Relaxed structures: R-3 Zn2SiO4(21-31) on R-3m Sb2Te2Se(0001)

1 cell of Zn2SiO4(21-31) on 8 of Sb2Te2Se(0001), with [1-10-1] along [1-210]; the film is strained by +0.5% and −4.2% in the plane and +2.3% along its normal. The learned potential PET-MAD placed the film on the substrate, for up to three pairs of terminations. DFT then relaxed up to 6 Å on each side of the interface, with the rest of the substrate held and the rest of the film rigid, and the same atoms of each slab alone.

The interface (120 O, 48 Sb, 24 Se, 30 Si, 48 Te and 60 Zn atoms), relaxed in r2SCAN+rVV10:
330
Lattice="8.3982 0 0 0 14.546 0 0 0 64" pbc="T T F"
Te 0.005 -0.001 7.21
Te 4.204 -0.001 7.21
Te 2.104 3.635 7.21
Te 6.304 3.635 7.21
Te 0.005 7.272 7.21
Te 4.204 7.272 7.21
Te 2.104 10.908 7.21
Te 6.304 10.908 7.21
Sb 2.103 1.214 8.933
Sb 6.302 1.214 8.933
Sb 0.004 4.85 8.933
Sb 4.203 4.85 8.933
Sb 2.103 8.486 8.933
Sb 6.302 8.486 8.933
Sb 0.004 12.123 8.933
Sb 4.203 12.123 8.933
Se 0.006 2.427 10.73
Se 4.205 2.427 10.73
Se 2.105 6.063 10.73
Se 6.304 6.063 10.73
Se 0.006 9.7 10.73
Se 4.205 9.7 10.73
Se 2.105 13.336 10.73
Se 6.304 13.336 10.73
Sb 0 0 12.524
Sb 4.199 0 12.524
Sb 2.1 3.636 12.524
Sb 6.299 3.636 12.524
Sb 0 7.273 12.524
Sb 4.199 7.273 12.524
Sb 2.1 10.909 12.524
Sb 6.299 10.909 12.524
Te 2.1 1.212 14.258
Te 6.299 1.212 14.258
Te 0 4.849 14.258
Te 4.199 4.849 14.258
Te 2.1 8.485 14.258
Te 6.299 8.485 14.258
Te 0 12.122 14.258
Te 4.199 12.122 14.258
Te 0 2.424 17.367
Te 4.199 2.424 17.367
Te 2.1 6.061 17.367
Te 6.299 6.061 17.367
Te 0 9.697 17.367
Te 4.199 9.697 17.367
Te 2.1 13.334 17.367
Te 6.299 13.334 17.367
Sb 0 0 19.101
Sb 4.199 0 19.101
Sb 2.1 3.636 19.101
Sb 6.299 3.636 19.101
Sb 0 7.273 19.101
Sb 4.199 7.273 19.101
Sb 2.1 10.909 19.101
Sb 6.299 10.909 19.101
Se 2.1 1.212 20.883
Se 6.299 1.212 20.883
Se 0 4.849 20.883
Se 4.199 4.849 20.883
Se 2.1 8.485 20.883
Se 6.299 8.485 20.883
Se 0 12.122 20.883
Se 4.199 12.122 20.883
Sb 0 2.424 22.664
Sb 4.199 2.424 22.664
Sb 2.1 6.061 22.664
Sb 6.299 6.061 22.664
Sb 0 9.697 22.664
Sb 4.199 9.697 22.664
Sb 2.1 13.334 22.664
Sb 6.299 13.334 22.664
Te 0 0 24.398
Te 4.199 0 24.398
Te 2.1 3.636 24.398
Te 6.299 3.636 24.398
Te 0 7.273 24.398
Te 4.199 7.273 24.398
Te 2.1 10.909 24.398
Te 6.299 10.909 24.398
Te 2.1 1.212 27.507
Te 6.299 1.212 27.507
Te 0 4.849 27.507
Te 4.199 4.849 27.507
Te 2.1 8.485 27.507
Te 6.299 8.485 27.507
Te 0 12.122 27.507
Te 4.199 12.122 27.507
Sb 0 2.424 29.242
Sb 4.199 2.424 29.242
Sb 2.1 6.061 29.242
Sb 6.299 6.061 29.242
Sb 0 9.697 29.242
Sb 4.199 9.697 29.242
Sb 2.1 13.334 29.242
Sb 6.299 13.334 29.242
Se 0.012 -0.001 30.969
Se 2.096 3.616 30.975
Se 6.311 3.632 30.96
Se 4.207 7.335 30.985
Se 8.392 7.318 31.016
Se 6.259 10.949 31.113
Se 4.189 14.495 31.074
Se 2.108 10.831 31.165
Sb 6.326 1.229 32.798
Sb 2.081 1.325 32.826
Sb 4.176 4.802 32.818
Sb 6.216 8.408 32.773
Sb 2.098 8.623 32.778
Sb 8.337 4.786 32.881
Sb 4.232 12.244 32.893
Sb 8.324 12.187 32.89
Te 8.352 9.714 34.444
Te 4.258 2.453 34.49
Te 8.368 2.44 34.607
Te 2.091 5.866 34.636
Te 6.263 6.004 34.564
Te 4.214 9.701 34.597
Te 6.304 13.416 34.63
Te 2.049 13.459 34.622
Zn 2.431 4.114 36.582
O 2.389 2.315 36.941
O 1.732 8.385 36.871
O 7.847 11.852 36.941
O 4.923 1.605 36.987
Zn 0.653 10.341 37.038
O 8.314 6.494 37.062
Zn 3.604 8.393 37.065
O 4.792 6.967 37.232
Zn 6.5 0.798 37.516
O 8.147 1.642 37.451
O 2.319 11.415 37.509
Zn 1.83 13.325 37.46
Si 3.536 1.598 37.821
Zn 7.354 5.188 37.892
Si 0.634 7.691 37.88
O 3.127 0.027 38.145
O 3.039 5.121 38.061
O 8.119 9.008 38.204
O 6.184 13.595 38.229
Si 7.463 12.57 38.338
Si 4.447 5.896 38.369
O 5.639 4.762 38.457
O 0.197 3.948 38.741
O 3.655 9.457 38.691
O 0.397 13.456 38.723
Si 8.312 2.331 38.897
Si 2.918 10.883 38.938
Zn 4.496 13.701 39.231
O 3.804 2.349 39.261
O 1.184 7.052 39.311
Zn 1.622 5.152 39.404
O 7.128 11.519 39.535
O 4.026 11.87 39.599
O 6.853 2.051 39.658
Zn 5.394 3.31 39.749
Zn 8.288 10.024 39.846
O 1.008 1.671 39.897
O 4.303 6.536 39.868
O 1.699 10.769 40.018
Zn 3.962 8.397 40.26
Zn 0.885 14.34 40.36
Zn 5.545 11.185 40.593
Zn 2.543 2.5 40.722
O 4.766 14.515 40.976
O 2.19 4.371 41.065
O 5.434 9.317 41.116
Zn 6.468 0.878 41.169
Zn 1.042 7.562 41.223
O 7.989 8.793 41.275
O 2.354 13.636 41.404
O 7.741 14.021 41.51
O 5.409 3.986 41.605
Zn 4.819 5.854 41.609
O 2.669 8.482 41.687
Zn 1.918 11.774 41.679
Si 6.566 8.624 42.043
Si 3.556 14.516 42.075
O 6.017 12.073 42.239
O 3.043 1.496 42.285
O 6.228 7.041 42.289
O 0.771 6.106 42.49
Si 1.989 5.027 42.551
O 0.222 11.773 42.644
Si 7.404 12.854 42.585
O 6.35 1.838 42.849
O 3.378 5.803 42.901
O 3.16 10.842 42.852
Si 5.831 3.362 43.061
Si 2.817 9.263 43.106
Zn 7.466 6.102 43.449
O 6.757 9.38 43.461
Zn 4.565 12.031 43.523
O 3.984 13.893 43.523
O 1.649 3.876 43.639
O 7.015 4.25 43.745
O 1.406 9.084 43.907
Zn 8.368 10.353 43.931
Zn 2.919 2.462 43.967
O 3.965 8.601 44.041
O 4.615 3.37 44.148
O 7.209 13.532 44.062
Zn 6.835 0.848 44.425
Zn 3.792 6.743 44.536
Zn 0.104 3.604 44.785
Zn 5.46 9.5 44.893
O 7.679 6.972 45.172
O 8.327 1.747 45.284
O 5.087 11.361 45.256
O 2.485 1.257 45.407
Zn 0.975 7.883 45.352
Zn 3.928 14.541 45.39
O 5.278 6.093 45.576
O 2.246 6.469 45.68
O 8.315 11.004 45.796
Zn 7.726 12.862 45.796
O 5.542 0.96 45.861
Zn 4.825 4.243 45.869
Si 1.078 1.082 46.215
Si 6.463 6.983 46.258
O 0.519 4.537 46.422
O 5.944 8.507 46.468
O 0.73 14.051 46.472
Si 4.889 12.037 46.734
O 3.672 13.116 46.673
O 3.123 4.237 46.827
Si 1.906 5.319 46.768
O 6.061 3.306 47.035
O 0.852 8.848 47.033
O 6.278 12.814 47.085
Si 0.333 10.372 47.245
Si 5.718 1.727 47.289
O 1.26 1.845 47.644
Zn 1.969 13.113 47.632
Zn 7.465 4.495 47.706
O 6.885 6.357 47.707
O 4.549 10.886 47.822
O 1.518 11.26 47.929
O 4.306 1.548 48.09
Zn 2.87 2.818 48.114
Zn 5.82 9.473 48.15
O 6.865 1.065 48.225
O 1.711 5.997 48.245
O 7.515 10.381 48.331
Zn 1.338 7.858 48.608
Zn 6.693 13.753 48.719
Zn 3.005 10.614 48.968
Zn 8.361 1.964 49.077
O 7.988 3.826 49.439
O 2.181 13.982 49.355
Zn 3.875 0.347 49.535
O 2.829 8.758 49.467
Zn 6.828 7.005 49.573
O 5.386 8.267 49.59
O 8.179 13.103 49.759
O 5.146 13.479 49.863
O 2.817 3.468 49.979
Zn 2.228 5.327 49.98
O 0.045 7.97 50.044
Zn 7.726 11.253 50.052
Si 3.979 8.092 50.398
Si 0.965 13.993 50.441
O 3.42 11.547 50.605
O 0.446 0.971 50.651
O 3.631 6.515 50.655
Si 7.79 4.501 50.918
O 6.572 5.58 50.857
O 6.023 11.248 51.01
Si 4.807 12.329 50.951
O 3.753 1.312 51.216
O 0.563 10.316 51.218
O 0.78 5.278 51.268
Si 3.233 2.836 51.428
Si 0.22 8.737 51.472
Zn 4.878 5.594 51.838
O 4.112 8.883 51.807
Zn 1.965 11.52 51.902
O 1.413 13.393 51.903
O 7.471 3.319 51.975
O 4.433 3.728 52.081
O 7.194 8.542 52.219
Zn 0.327 1.905 52.339
Zn 5.75 9.762 52.257
O 1.354 8.052 52.398
O 4.626 12.997 52.433
O 2.031 2.816 52.541
Zn 4.182 0.319 52.822
Zn 1.226 6.188 52.912
Zn 5.913 2.994 53.071
Zn 2.816 8.995 53.235
O 5.767 1.134 53.544
O 5.083 6.608 53.491
O 2.55 10.871 53.633
O 8.285 0.628 53.739
Zn 6.9 7.344 53.69
Zn 1.458 14.09 53.805
O 2.753 5.49 53.876
O 8.057 5.844 53.98
Zn 5.143 12.028 53.99
O 5.572 10.173 54.199
Zn 2.17 3.687 54.288
O 3.053 0.431 54.39
Si 6.864 0.502 54.557
Si 3.844 6.488 54.556
O 6.362 3.911 54.693
O 3.128 7.921 54.795
O 6.431 13.439 54.873
O 1.179 12.604 55.055
Si 7.662 4.805 55.174
Si 2.398 11.503 55.152
O 0.526 3.775 55.334
O 7.191 8.368 55.306
O 3.844 12.211 55.446
O 3.479 2.85 55.456
Si 6.239 9.639 55.641
Zn 7.867 12.186 55.616
Zn 4.863 4.068 55.819
Si 3.126 1.274 55.853
O 6.973 1.203 55.98
O 4.408 5.942 55.988
Zn 0.191 2.066 56.166
O 2.068 10.393 56.248
Zn 4.803 13.647 56.19
Zn 3.381 9.125 56.299
O 6.829 10.926 56.388
O 1.705 1.143 56.546
O 7.201 5.51 56.543
Zn 6.125 7.037 56.471
O 5.183 8.848 56.67
O 4.298 0.706 56.788

The strained slab of R-3 Zn2SiO4(21-31) alone (120 O, 30 Si and 60 Zn atoms), relaxed in r2SCAN+rVV10:
210
Lattice="8.3982 0 0 0 14.546 0 0 0 33.6" pbc="T T F"
O 2.479 2.115 6.772
O 1.612 8.51 6.895
O 5.074 1.666 7.003
O 7.987 11.843 7.003
Zn 0.677 10.321 7.09
O 8.358 6.434 7.16
Zn 3.422 8.245 7.238
O 4.729 6.97 7.302
Zn 6.593 0.749 7.387
Zn 1.961 3.722 7.362
O 8.204 1.63 7.556
O 2.382 11.422 7.561
Si 3.653 1.542 7.705
Zn 1.921 13.291 7.71
Zn 7.307 5.179 7.919
Si 0.549 7.719 7.915
O 2.946 5.146 8.098
O 3.296 14.513 8.1
O 7.989 8.988 8.243
O 6.26 13.585 8.211
Si 4.389 5.861 8.397
Si 7.522 12.556 8.37
O 5.61 4.759 8.501
O 0.344 3.929 8.672
O 3.652 9.436 8.752
O 0.423 13.456 8.842
Si 8.315 2.316 8.984
Si 2.943 10.874 8.991
O 3.739 2.376 9.17
Zn 4.614 13.672 9.252
O 1.204 7.182 9.358
Zn 1.645 5.332 9.561
O 7.135 11.522 9.572
O 4.036 11.866 9.675
O 6.896 2.182 9.803
Zn 5.33 3.275 9.751
O 4.237 6.488 9.918
Zn 8.283 10.013 9.856
O 1.011 1.684 10
O 1.698 10.758 10.05
Zn 3.967 8.366 10.309
Zn 0.879 14.364 10.469
Zn 5.565 11.173 10.637
Zn 2.596 2.491 10.731
O 4.764 14.54 11.002
O 2.171 4.364 11.111
Zn 6.467 0.904 11.21
O 5.417 9.312 11.169
Zn 1.028 7.608 11.308
O 7.973 8.817 11.322
O 2.36 13.63 11.46
O 5.382 3.97 11.646
O 7.72 14.035 11.568
Zn 4.821 5.839 11.651
O 2.674 8.479 11.74
Zn 1.913 11.765 11.71
Si 6.555 8.629 12.091
Si 3.562 14.519 12.115
O 3.038 1.499 12.331
O 6.223 7.043 12.335
O 6.012 12.075 12.284
O 0.766 6.109 12.536
Si 1.984 5.029 12.597
Si 7.399 12.857 12.63
O 0.217 11.776 12.689
O 6.345 1.841 12.895
O 3.372 5.806 12.947
O 3.155 10.844 12.897
Si 5.825 3.365 13.107
Si 2.812 9.265 13.152
Zn 7.461 6.105 13.495
O 6.752 9.383 13.507
Zn 4.56 12.033 13.568
O 3.979 13.895 13.569
O 1.644 3.879 13.684
O 7.01 4.252 13.791
Zn 2.914 2.465 14.012
O 1.401 9.086 13.952
Zn 8.363 10.356 13.977
O 3.959 8.603 14.087
O 7.204 13.535 14.107
O 4.61 3.373 14.193
Zn 6.83 0.85 14.471
Zn 3.787 6.746 14.581
Zn 0.099 3.606 14.831
Zn 5.455 9.502 14.939
O 7.673 6.975 15.217
O 8.322 1.75 15.329
O 5.082 11.364 15.302
Zn 0.97 7.885 15.397
Zn 3.922 14.543 15.435
O 2.48 1.26 15.453
O 5.273 6.096 15.622
O 2.24 6.471 15.726
O 8.31 11.006 15.842
Zn 7.721 12.865 15.842
O 5.537 0.962 15.907
Zn 4.82 4.245 15.914
Si 1.073 1.085 16.26
Si 6.458 6.986 16.304
O 0.514 4.54 16.468
O 5.939 8.509 16.514
O 0.725 14.054 16.518
O 3.667 13.119 16.719
Si 1.901 5.321 16.814
Si 4.884 12.039 16.78
O 3.118 4.24 16.872
O 6.055 3.308 17.08
O 0.847 8.851 17.078
O 6.273 12.816 17.13
Si 5.712 1.73 17.335
Si 0.328 10.375 17.29
O 1.255 1.847 17.69
Zn 1.964 13.115 17.678
Zn 7.46 4.497 17.751
O 6.88 6.359 17.752
O 4.544 10.889 17.868
O 1.513 11.262 17.974
O 4.301 1.55 18.136
Zn 2.865 2.82 18.16
Zn 5.815 9.475 18.195
O 6.86 1.067 18.27
O 1.706 5.999 18.291
O 7.51 10.383 18.377
Zn 1.332 7.86 18.654
Zn 6.688 13.756 18.765
Zn 2.999 10.617 19.014
Zn 8.355 1.966 19.122
O 2.176 13.985 19.401
O 7.982 3.828 19.485
O 2.824 8.76 19.512
Zn 3.87 0.349 19.58
Zn 6.823 7.008 19.619
O 5.381 8.27 19.636
O 8.174 13.106 19.805
O 5.141 13.482 19.909
O 2.812 3.471 20.025
Zn 2.223 5.329 20.025
O 0.039 7.973 20.09
Zn 7.72 11.255 20.098
Si 3.974 8.095 20.444
Si 0.96 13.996 20.487
O 0.441 0.973 20.697
O 3.626 6.518 20.701
O 3.414 11.55 20.651
O 6.567 5.583 20.902
Si 7.785 4.503 20.963
Si 4.802 12.331 20.997
O 6.018 11.25 21.056
O 3.748 1.315 21.262
O 0.775 5.28 21.314
O 0.558 10.319 21.264
Si 3.228 2.839 21.473
Si 0.215 8.74 21.518
Zn 4.873 5.597 21.884
O 4.107 8.885 21.853
Zn 1.96 11.522 21.947
O 1.407 13.396 21.949
O 7.466 3.322 22.021
O 4.428 3.73 22.127
O 7.189 8.545 22.265
Zn 5.745 9.764 22.302
Zn 0.321 1.907 22.384
O 1.348 8.055 22.443
O 4.621 13 22.479
O 2.026 2.818 22.586
Zn 4.177 0.322 22.868
Zn 1.221 6.19 22.957
Zn 5.908 2.996 23.116
Zn 2.811 8.997 23.281
O 5.078 6.61 23.536
O 5.762 1.136 23.589
Zn 6.895 7.346 23.736
O 2.545 10.874 23.678
O 8.28 0.631 23.785
O 2.748 5.493 23.921
Zn 1.453 14.092 23.851
O 8.052 5.846 24.025
Zn 5.138 12.031 24.036
O 5.567 10.175 24.245
Zn 2.165 3.689 24.334
O 3.048 0.433 24.436
Si 6.859 0.505 24.603
Si 3.838 6.49 24.602
O 6.357 3.913 24.738
O 3.123 7.923 24.841
O 6.426 13.441 24.919
O 1.174 12.607 25.101
Si 7.657 4.808 25.219
Si 2.393 11.506 25.197
O 0.521 3.777 25.38
O 7.186 8.371 25.351
O 3.474 2.853 25.502
O 3.839 12.214 25.492
Si 6.234 9.642 25.686
Zn 7.862 12.188 25.662
Si 3.12 1.276 25.899
Zn 4.858 4.071 25.864
O 6.968 1.206 26.026
O 4.403 5.944 26.034
Zn 0.185 2.069 26.212
Zn 4.798 13.649 26.236
Zn 3.376 9.128 26.345
O 2.063 10.395 26.293
O 6.824 10.928 26.434
Zn 6.12 7.039 26.517
O 1.7 1.145 26.592
O 7.196 5.512 26.589
O 5.177 8.85 26.716
O 4.293 0.708 26.834
